Relaxed crystal structures

Sr3In2As4 (Pnnm), relaxed in r2SCAN:
{"group": "Pnnm", "cell": {"a": 7.037, "b": 16.713, "c": 4.444}, "sites": [["Sr", "2a", 0, 0, 0], ["Sr", "4g", 0.2943, 0.1983, 0], ["In", "4g", 0.1344, 0.4148, 0], ["As", "4g", 0.2415, 0.8333, 0], ["As", "4g", 0.2421, 0.569, 0]]}

InAl3As4 (I-42m), relaxed in r2SCAN:
{"group": "I-42m", "cell": {"a": 5.781, "c": 11.543}, "sites": [["In", "2a", 0, 0, 0], ["Al", "2b", 0, 0, 0.5], ["Al", "4d", 0, 0.5, 0.25], ["As", "8i", 0.2631, 0.2631, 0.1304]]}

InAl4As5 (I-4), relaxed in r2SCAN:
{"group": "I-4", "cell": {"a": 9.099, "c": 5.761}, "sites": [["In", "2a", 0, 0, 0], ["Al", "8g", 0.1967, 0.4005, 0.0006], ["As", "2d", 0, 0.5, 0.75], ["As", "8g", 0.106, 0.2095, 0.2662]]}
